Relaxed structures from a DFT study of hexafluorobutadiene adsorbed on Ru(0001), with a full layer of H in fcc hollows

They can include metastable forms and reference structures, such as a clean host or a free molecule. Learned potentials proposed many of the starting structures, and made any amorphous part.

A slab (C4F6H16Ru64), relaxed in r2SCAN+rVV10 with the first 32 atoms held:
90
Lattice="10.788 0 0 -5.394 9.3427 0 0 0 28" pbc="T T F"
Ru 0 1.557 5
Ru 2.697 1.557 5
Ru 5.394 1.557 5
Ru 8.091 1.557 5
Ru -1.349 3.893 5
Ru 1.349 3.893 5
Ru 4.045 3.893 5
Ru 6.743 3.893 5
Ru -2.697 6.229 5
Ru 0 6.229 5
Ru 2.697 6.229 5
Ru 5.394 6.229 5
Ru -4.045 8.564 5
Ru -1.349 8.564 5
Ru 1.349 8.564 5
Ru 4.045 8.564 5
Ru 1.349 0.779 7.126
Ru 4.045 0.779 7.126
Ru 6.743 0.779 7.126
Ru 9.44 0.779 7.126
Ru 0 3.114 7.126
Ru 2.697 3.114 7.126
Ru 5.394 3.114 7.126
Ru 8.091 3.114 7.126
Ru -1.349 5.45 7.126
Ru 1.349 5.45 7.126
Ru 4.045 5.45 7.126
Ru 6.743 5.45 7.126
Ru -2.697 7.786 7.126
Ru 0 7.786 7.126
Ru 2.697 7.786 7.126
Ru 5.394 7.786 7.126
Ru 0.005 1.554 9.232
Ru 2.702 1.554 9.233
Ru 5.399 1.554 9.231
Ru 8.096 1.555 9.232
Ru -1.344 3.89 9.231
Ru 1.353 3.89 9.233
Ru 4.051 3.89 9.232
Ru 6.747 3.89 9.232
Ru -2.692 6.225 9.232
Ru 0.005 6.226 9.232
Ru 2.702 6.226 9.233
Ru 5.399 6.226 9.232
Ru -4.041 8.561 9.232
Ru -1.344 8.561 9.233
Ru 1.354 8.562 9.231
Ru 4.05 8.562 9.231
Ru 1.355 0.773 11.337
Ru 4.056 0.775 11.337
Ru 6.75 0.774 11.337
Ru 9.446 0.774 11.337
Ru 0.006 3.111 11.337
Ru 2.706 3.111 11.337
Ru 5.401 3.11 11.337
Ru 8.099 3.109 11.337
Ru -1.341 5.443 11.336
Ru 1.356 5.445 11.338
Ru 4.053 5.445 11.338
Ru 6.75 5.444 11.336
Ru -2.689 7.78 11.336
Ru 0.009 7.782 11.337
Ru 2.705 7.782 11.337
Ru 5.399 7.78 11.335
H 2.715 0 12.355
H -1.34 2.329 12.374
H 1.357 2.334 12.362
H 4.056 2.328 12.375
H 6.753 2.33 12.373
H -2.686 4.667 12.374
H 0.01 4.665 12.376
H 2.707 4.666 12.375
H 5.404 4.665 12.374
H -1.33 7.002 12.361
H 1.358 7.001 12.374
H 4.054 7 12.374
H 6.743 7.002 12.36
H -5.39 9.337 12.364
H 0.011 9.335 12.374
H 2.708 9.338 12.374
F 7.089 6.096 14.943
F 5.674 8.359 14.94
C 1.351 1.039 14.95
F 0.203 1.672 14.956
F 2.372 1.858 14.977
F -1.532 6.281 14.965
C -2.679 6.915 14.95
C -2.76 8.254 14.958
F -1.606 8.937 14.973
C -3.961 9.043 14.957

A slab (C4F6H16Ru64), relaxed in r2SCAN+rVV10 with the first 32 atoms held:
90
Lattice="10.788 0 0 -5.394 9.3427 0 0 0 28" pbc="T T F"
Ru 0 1.557 5
Ru 2.697 1.557 5
Ru 5.394 1.557 5
Ru 8.091 1.557 5
Ru -1.349 3.893 5
Ru 1.349 3.893 5
Ru 4.045 3.893 5
Ru 6.743 3.893 5
Ru -2.697 6.229 5
Ru 0 6.229 5
Ru 2.697 6.229 5
Ru 5.394 6.229 5
Ru -4.045 8.564 5
Ru -1.349 8.564 5
Ru 1.349 8.564 5
Ru 4.045 8.564 5
Ru 1.349 0.779 7.126
Ru 4.045 0.779 7.126
Ru 6.743 0.779 7.126
Ru 9.44 0.779 7.126
Ru 0 3.114 7.126
Ru 2.697 3.114 7.126
Ru 5.394 3.114 7.126
Ru 8.091 3.114 7.126
Ru -1.349 5.45 7.126
Ru 1.349 5.45 7.126
Ru 4.045 5.45 7.126
Ru 6.743 5.45 7.126
Ru -2.697 7.786 7.126
Ru 0 7.786 7.126
Ru 2.697 7.786 7.126
Ru 5.394 7.786 7.126
Ru 0.005 1.554 9.232
Ru 2.702 1.555 9.232
Ru 5.399 1.554 9.233
Ru 8.097 1.554 9.234
Ru -1.343 3.89 9.23
Ru 1.354 3.89 9.233
Ru 4.05 3.89 9.231
Ru 6.747 3.891 9.231
Ru -2.692 6.225 9.232
Ru 0.005 6.226 9.232
Ru 2.702 6.225 9.23
Ru 5.399 6.226 9.234
Ru -4.04 8.561 9.232
Ru -1.344 8.561 9.233
Ru 1.354 8.561 9.233
Ru 4.051 8.561 9.232
Ru 1.357 0.774 11.338
Ru 4.054 0.775 11.338
Ru 6.748 0.772 11.332
Ru 9.448 0.772 11.34
Ru 0.009 3.112 11.331
Ru 2.706 3.11 11.337
Ru 5.4 3.111 11.336
Ru 8.097 3.112 11.338
Ru -1.341 5.445 11.338
Ru 1.357 5.446 11.338
Ru 4.052 5.445 11.337
Ru 6.751 5.446 11.339
Ru -2.69 7.782 11.337
Ru 0.008 7.782 11.338
Ru 2.705 7.781 11.337
Ru 5.402 7.781 11.338
H 1.367 2.325 12.366
H 4.059 2.329 12.376
H 9.433 2.329 12.354
H 6.754 2.35 12.358
H -2.684 4.663 12.379
H 0.011 4.674 12.371
H 2.705 4.664 12.375
H 5.403 4.668 12.373
H -4.037 7 12.375
H -1.338 7 12.373
H 1.36 7.004 12.375
H 4.056 7.001 12.374
H -5.379 9.336 12.374
H -2.688 9.338 12.374
H -0.003 9.329 12.371
H 2.72 9.325 12.364
F 6.882 0.942 14.595
F -0.2 2.791 14.665
C -0.418 1.543 15.004
C 7.889 1.693 15.083
F 0.693 0.874 15.176
C 9.155 1.018 15.191
F 6.449 3.521 15.173
C 7.611 2.961 15.399
F 3.691 9.055 15.504
F 8.46 3.784 15.962

A slab (C4F6H16Ru64), relaxed in r2SCAN+rVV10 with the first 32 atoms held:
90
Lattice="10.788 0 0 -5.394 9.3427 0 0 0 28" pbc="T T F"
Ru 0 1.557 5
Ru 2.697 1.557 5
Ru 5.394 1.557 5
Ru 8.091 1.557 5
Ru -1.349 3.893 5
Ru 1.349 3.893 5
Ru 4.045 3.893 5
Ru 6.743 3.893 5
Ru -2.697 6.229 5
Ru 0 6.229 5
Ru 2.697 6.229 5
Ru 5.394 6.229 5
Ru -4.045 8.564 5
Ru -1.349 8.564 5
Ru 1.349 8.564 5
Ru 4.045 8.564 5
Ru 1.349 0.779 7.126
Ru 4.045 0.779 7.126
Ru 6.743 0.779 7.126
Ru 9.44 0.779 7.126
Ru 0 3.114 7.126
Ru 2.697 3.114 7.126
Ru 5.394 3.114 7.126
Ru 8.091 3.114 7.126
Ru -1.349 5.45 7.126
Ru 1.349 5.45 7.126
Ru 4.045 5.45 7.126
Ru 6.743 5.45 7.126
Ru -2.697 7.786 7.126
Ru 0 7.786 7.126
Ru 2.697 7.786 7.126
Ru 5.394 7.786 7.126
Ru 0.005 1.554 9.235
Ru 2.702 1.554 9.232
Ru 5.399 1.554 9.233
Ru 8.097 1.554 9.231
Ru -1.343 3.89 9.231
Ru 1.353 3.89 9.229
Ru 4.051 3.89 9.232
Ru 6.748 3.89 9.232
Ru -2.692 6.226 9.233
Ru 0.005 6.226 9.233
Ru 2.702 6.226 9.233
Ru 5.399 6.226 9.233
Ru -4.04 8.562 9.232
Ru -1.344 8.561 9.232
Ru 1.354 8.562 9.232
Ru 4.051 8.562 9.231
Ru 1.357 0.773 11.34
Ru 4.051 0.772 11.338
Ru 6.752 0.774 11.339
Ru 9.447 0.774 11.338
Ru 0.008 3.112 11.337
Ru 2.701 3.112 11.336
Ru 5.404 3.114 11.332
Ru 8.099 3.111 11.337
Ru -1.34 5.446 11.338
Ru 1.356 5.445 11.337
Ru 4.053 5.445 11.338
Ru 6.75 5.445 11.338
Ru -2.688 7.782 11.339
Ru 0.007 7.78 11.332
Ru 2.705 7.781 11.338
Ru 5.401 7.782 11.337
H 5.41 0.014 12.356
H -1.338 2.331 12.373
H 1.359 2.33 12.375
H 4.045 2.331 12.352
H 6.762 2.324 12.367
H -2.687 4.664 12.374
H 0.01 4.67 12.376
H 2.708 4.664 12.375
H 5.404 4.671 12.374
H -4.035 7.001 12.373
H -1.352 6.993 12.368
H 1.374 6.992 12.364
H 4.055 7.001 12.374
H -5.385 9.338 12.375
H -2.686 9.334 12.379
H 2.702 9.337 12.376
F 0.123 7.826 14.604
F 5.333 2.599 14.701
C 4.34 1.809 15.031
C 0.277 9.058 15.132
C 4.464 0.493 15.226
F 3.217 2.462 15.189
F 2.571 8.688 15.274
C 6.904 0.08 15.491
F -2.042 9.143 15.531
F 7.193 1.209 16.09

A slab (C4F6H16Ru64), relaxed in rev-vdW-DF2 with the first 32 atoms held:
90
Lattice="10.8452 0 0 -5.4226 9.3922 0 0 0 28.1484" pbc="T T F"
Ru 0 1.565 5.027
Ru 2.711 1.565 5.027
Ru 5.423 1.565 5.027
Ru 8.134 1.565 5.027
Ru -1.356 3.914 5.027
Ru 1.356 3.914 5.027
Ru 4.066 3.914 5.027
Ru 6.779 3.914 5.027
Ru -2.711 6.262 5.027
Ru 0 6.262 5.027
Ru 2.711 6.262 5.027
Ru 5.423 6.262 5.027
Ru -4.066 8.609 5.027
Ru -1.356 8.609 5.027
Ru 1.356 8.609 5.027
Ru 4.066 8.609 5.027
Ru 1.356 0.783 7.164
Ru 4.066 0.783 7.164
Ru 6.779 0.783 7.164
Ru 9.49 0.783 7.164
Ru 0 3.131 7.164
Ru 2.711 3.131 7.164
Ru 5.423 3.131 7.164
Ru 8.134 3.131 7.164
Ru -1.356 5.479 7.164
Ru 1.356 5.479 7.164
Ru 4.066 5.479 7.164
Ru 6.779 5.479 7.164
Ru -2.711 7.827 7.164
Ru 0 7.827 7.164
Ru 2.711 7.827 7.164
Ru 5.423 7.827 7.164
Ru 0.005 1.563 9.28
Ru 2.717 1.563 9.281
Ru 5.428 1.563 9.28
Ru 8.139 1.563 9.281
Ru -1.351 3.911 9.28
Ru 1.361 3.911 9.281
Ru 4.072 3.911 9.28
Ru 6.783 3.911 9.281
Ru -2.707 6.259 9.28
Ru 0.005 6.259 9.28
Ru 2.716 6.259 9.281
Ru 5.428 6.259 9.28
Ru -4.062 8.607 9.28
Ru -1.35 8.607 9.281
Ru 1.361 8.607 9.28
Ru 4.072 8.607 9.28
Ru 1.361 0.779 11.395
Ru 4.076 0.781 11.395
Ru 6.785 0.779 11.396
Ru 9.495 0.779 11.396
Ru 0.005 3.129 11.395
Ru 2.72 3.128 11.395
Ru 5.429 3.127 11.396
Ru 8.141 3.127 11.396
Ru -1.349 5.473 11.395
Ru 1.362 5.475 11.397
Ru 4.074 5.475 11.397
Ru 6.785 5.474 11.396
Ru -2.705 7.823 11.396
Ru 0.008 7.824 11.395
Ru 2.718 7.824 11.396
Ru 5.428 7.822 11.395
H -1.347 2.343 12.441
H 1.363 2.347 12.43
H 4.075 2.342 12.443
H 6.787 2.344 12.441
H -2.701 4.692 12.442
H 0.008 4.691 12.443
H 2.72 4.692 12.442
H 5.432 4.691 12.442
H -4.061 7.041 12.435
H -1.344 7.039 12.431
H 1.364 7.039 12.442
H 4.076 7.039 12.442
H -5.417 9.388 12.434
H -2.7 9.391 12.426
H 0.009 9.386 12.443
H 2.722 9.388 12.442
C 1.237 1.256 15.13
F 0.038 1.813 15.125
C -2.578 7.264 15.149
F 5.721 8.547 15.102
C -2.754 8.601 15.137
C -4.011 9.311 15.125
F -1.64 9.366 15.133
F 2.206 2.151 15.167
F -3.545 6.367 15.165
F -1.378 6.71 15.168

A slab (C4F6H16Ru64), relaxed in vdW-DF2 with the first 32 atoms held:
90
Lattice="11.1785 0 0 -5.5893 9.6809 0 0 0 29.0136" pbc="T T F"
Ru 0 1.613 5.181
Ru 2.795 1.613 5.181
Ru 5.589 1.613 5.181
Ru 8.384 1.613 5.181
Ru -1.398 4.034 5.181
Ru 1.398 4.034 5.181
Ru 4.191 4.034 5.181
Ru 6.987 4.034 5.181
Ru -2.795 6.455 5.181
Ru 0 6.455 5.181
Ru 2.795 6.455 5.181
Ru 5.589 6.455 5.181
Ru -4.191 8.874 5.181
Ru -1.398 8.874 5.181
Ru 1.398 8.874 5.181
Ru 4.191 8.874 5.181
Ru 1.398 0.807 7.384
Ru 4.191 0.807 7.384
Ru 6.987 0.807 7.384
Ru 9.782 0.807 7.384
Ru 0 3.227 7.384
Ru 2.795 3.227 7.384
Ru 5.589 3.227 7.384
Ru 8.384 3.227 7.384
Ru -1.398 5.647 7.384
Ru 1.398 5.647 7.384
Ru 4.191 5.647 7.384
Ru 6.987 5.647 7.384
Ru -2.795 8.068 7.384
Ru 0 8.068 7.384
Ru 2.795 8.068 7.384
Ru 5.589 8.068 7.384
Ru 0.005 1.611 9.565
Ru 2.801 1.611 9.566
Ru 5.595 1.611 9.566
Ru 8.389 1.611 9.567
Ru -1.392 4.03 9.566
Ru 1.403 4.031 9.566
Ru 4.198 4.031 9.566
Ru 6.992 4.03 9.566
Ru -2.789 6.45 9.565
Ru 0.006 6.451 9.566
Ru 2.8 6.451 9.567
Ru 5.595 6.45 9.566
Ru -4.187 8.871 9.564
Ru -1.391 8.871 9.565
Ru 1.403 8.871 9.566
Ru 4.197 8.871 9.566
Ru 1.402 0.803 11.742
Ru 4.201 0.804 11.746
Ru 6.992 0.803 11.748
Ru 9.787 0.803 11.747
Ru 0.005 3.224 11.747
Ru 2.803 3.224 11.747
Ru 5.595 3.223 11.748
Ru 8.391 3.223 11.748
Ru -1.391 5.642 11.746
Ru 1.404 5.643 11.748
Ru 4.199 5.644 11.748
Ru 6.993 5.642 11.746
Ru -2.788 8.062 11.742
Ru 0.008 8.065 11.747
Ru 2.801 8.064 11.748
Ru 5.594 8.063 11.745
H -1.391 2.416 12.771
H 1.403 2.415 12.763
H 4.197 2.415 12.772
H 6.993 2.417 12.769
H -2.788 4.838 12.771
H 0.006 4.837 12.771
H 2.801 4.837 12.77
H 5.596 4.837 12.77
H -4.186 7.258 12.762
H -1.391 7.258 12.762
H 1.403 7.257 12.77
H 4.199 7.257 12.771
H -5.583 9.678 12.763
H -2.787 9.678 12.753
H 0.005 9.676 12.772
H 2.802 9.678 12.77
C 1.357 1.185 15.602
F 0.166 1.797 15.584
F 2.369 2.058 15.621
F -3.763 6.539 15.601
F -1.56 6.8 15.604
C -2.751 7.412 15.607
C -2.878 8.752 15.615
F 5.913 8.794 15.586
C -4.104 9.527 15.608
F -1.717 9.483 15.617

A slab (C4F6H16Ru64), relaxed in rev-vdW-DF2 with the first 32 atoms held:
90
Lattice="10.8452 0 0 -5.4226 9.3922 0 0 0 28.1484" pbc="T T F"
Ru 0 1.565 5.027
Ru 2.711 1.565 5.027
Ru 5.423 1.565 5.027
Ru 8.134 1.565 5.027
Ru -1.356 3.914 5.027
Ru 1.356 3.914 5.027
Ru 4.066 3.914 5.027
Ru 6.779 3.914 5.027
Ru -2.711 6.262 5.027
Ru 0 6.262 5.027
Ru 2.711 6.262 5.027
Ru 5.423 6.262 5.027
Ru -4.066 8.609 5.027
Ru -1.356 8.609 5.027
Ru 1.356 8.609 5.027
Ru 4.066 8.609 5.027
Ru 1.356 0.783 7.164
Ru 4.066 0.783 7.164
Ru 6.779 0.783 7.164
Ru 9.49 0.783 7.164
Ru 0 3.131 7.164
Ru 2.711 3.131 7.164
Ru 5.423 3.131 7.164
Ru 8.134 3.131 7.164
Ru -1.356 5.479 7.164
Ru 1.356 5.479 7.164
Ru 4.066 5.479 7.164
Ru 6.779 5.479 7.164
Ru -2.711 7.827 7.164
Ru 0 7.827 7.164
Ru 2.711 7.827 7.164
Ru 5.423 7.827 7.164
Ru 0.007 1.576 9.286
Ru 2.712 1.565 9.276
Ru 5.429 1.562 9.275
Ru 8.141 1.565 9.271
Ru -1.343 3.909 9.291
Ru 1.352 3.907 9.288
Ru 4.063 3.903 9.301
Ru 6.783 3.912 9.273
Ru -2.704 6.258 9.281
Ru 0.002 6.252 9.274
Ru 2.716 6.259 9.283
Ru 5.428 6.258 9.265
Ru -4.06 8.614 9.296
Ru -1.349 8.607 9.274
Ru 1.359 8.607 9.282
Ru 4.071 8.606 9.28
Ru 1.37 0.782 11.365
Ru 4.063 0.78 11.384
Ru 6.786 0.779 11.393
Ru 9.49 0.756 11.374
Ru 2.705 3.114 11.396
Ru 5.452 3.124 11.394
Ru 8.111 3.134 11.374
Ru -1.356 5.487 11.39
Ru 1.364 5.49 11.376
Ru 4.084 5.485 11.388
Ru 6.781 5.474 11.387
Ru -2.694 7.808 11.396
Ru 0.004 7.822 11.393
Ru 2.722 7.819 11.4
Ru 5.424 7.819 11.39
Ru 0.072 3.09 11.588
H 9.46 2.35 12.345
H 2.724 0.003 12.426
H 4.11 2.329 12.402
H -2.705 4.69 12.429
H -0.015 4.704 12.409
H 2.755 4.734 12.373
H 5.421 4.685 12.439
H -4.054 7.039 12.434
H 1.361 7.059 12.434
H 0.007 9.389 12.427
H 2.713 9.386 12.438
H 5.419 9.377 12.421
H 6.784 2.332 12.453
H -1.343 7.045 12.454
H 4.071 7.036 12.45
C 0.481 2.723 13.788
H 0.633 1.636 13.864
C 1.708 3.381 14.244
F 1.668 4.724 14.431
F 9.127 2.198 14.592
C 2.857 2.778 14.626
F 3.013 1.467 14.687
F -1.134 4.302 14.673
C -0.662 3.036 14.758
F 3.928 3.429 15.034
F -0.246 2.865 16.049

A slab (C4F6H16Ru64), relaxed in vdW-DF2 with the first 32 atoms held:
90
Lattice="11.1785 0 0 -5.5893 9.6809 0 0 0 29.0136" pbc="T T F"
Ru 0 1.613 5.181
Ru 2.795 1.613 5.181
Ru 5.589 1.613 5.181
Ru 8.384 1.613 5.181
Ru -1.398 4.034 5.181
Ru 1.398 4.034 5.181
Ru 4.191 4.034 5.181
Ru 6.987 4.034 5.181
Ru -2.795 6.455 5.181
Ru 0 6.455 5.181
Ru 2.795 6.455 5.181
Ru 5.589 6.455 5.181
Ru -4.191 8.874 5.181
Ru -1.398 8.874 5.181
Ru 1.398 8.874 5.181
Ru 4.191 8.874 5.181
Ru 1.398 0.807 7.384
Ru 4.191 0.807 7.384
Ru 6.987 0.807 7.384
Ru 9.782 0.807 7.384
Ru 0 3.227 7.384
Ru 2.795 3.227 7.384
Ru 5.589 3.227 7.384
Ru 8.384 3.227 7.384
Ru -1.398 5.647 7.384
Ru 1.398 5.647 7.384
Ru 4.191 5.647 7.384
Ru 6.987 5.647 7.384
Ru -2.795 8.068 7.384
Ru 0 8.068 7.384
Ru 2.795 8.068 7.384
Ru 5.589 8.068 7.384
Ru 5.594 6.451 9.549
Ru 0.008 1.627 9.571
Ru 2.796 1.611 9.557
Ru 5.597 1.609 9.561
Ru 8.393 1.613 9.557
Ru -1.38 4.027 9.578
Ru 1.389 4.026 9.569
Ru 4.191 4.024 9.584
Ru 6.991 4.031 9.559
Ru 0.003 6.444 9.56
Ru -2.786 6.451 9.567
Ru 2.8 6.452 9.57
Ru -4.184 8.877 9.581
Ru -1.39 8.87 9.559
Ru 1.402 8.871 9.569
Ru 4.197 8.871 9.567
Ru 1.415 0.816 11.71
Ru 4.186 0.806 11.736
Ru 6.996 0.806 11.746
Ru 9.788 0.778 11.724
Ru 2.784 3.204 11.723
Ru 5.622 3.22 11.748
Ru 8.352 3.232 11.721
Ru 6.989 5.642 11.739
Ru -1.401 5.663 11.738
Ru 1.407 5.654 11.726
Ru 4.21 5.655 11.74
Ru -2.773 8.046 11.749
Ru 0.003 8.06 11.747
Ru 5.588 8.057 11.742
Ru 2.808 8.059 11.754
Ru 0.097 3.177 11.998
H 4.217 2.409 12.732
H 9.75 2.425 12.662
H -0.019 4.852 12.733
H 2.833 4.859 12.701
H -5.581 9.671 12.748
H 2.803 0.006 12.755
H 6.986 2.399 12.79
H -2.793 4.839 12.753
H 5.587 4.83 12.769
H -4.183 7.259 12.76
H -1.382 7.267 12.791
H 1.402 7.275 12.762
H 4.192 7.256 12.785
H 0.003 9.68 12.753
H 2.794 9.676 12.766
C 0.454 2.843 14.31
H 0.576 1.764 14.382
C 1.685 3.489 14.788
F 1.665 4.862 14.922
F 9.37 2.358 15.002
F -1.192 4.482 15.077
F 2.991 1.554 15.194
C 2.831 2.888 15.159
C -0.734 3.194 15.212
F 3.934 3.533 15.549
F -0.4 3.045 16.551
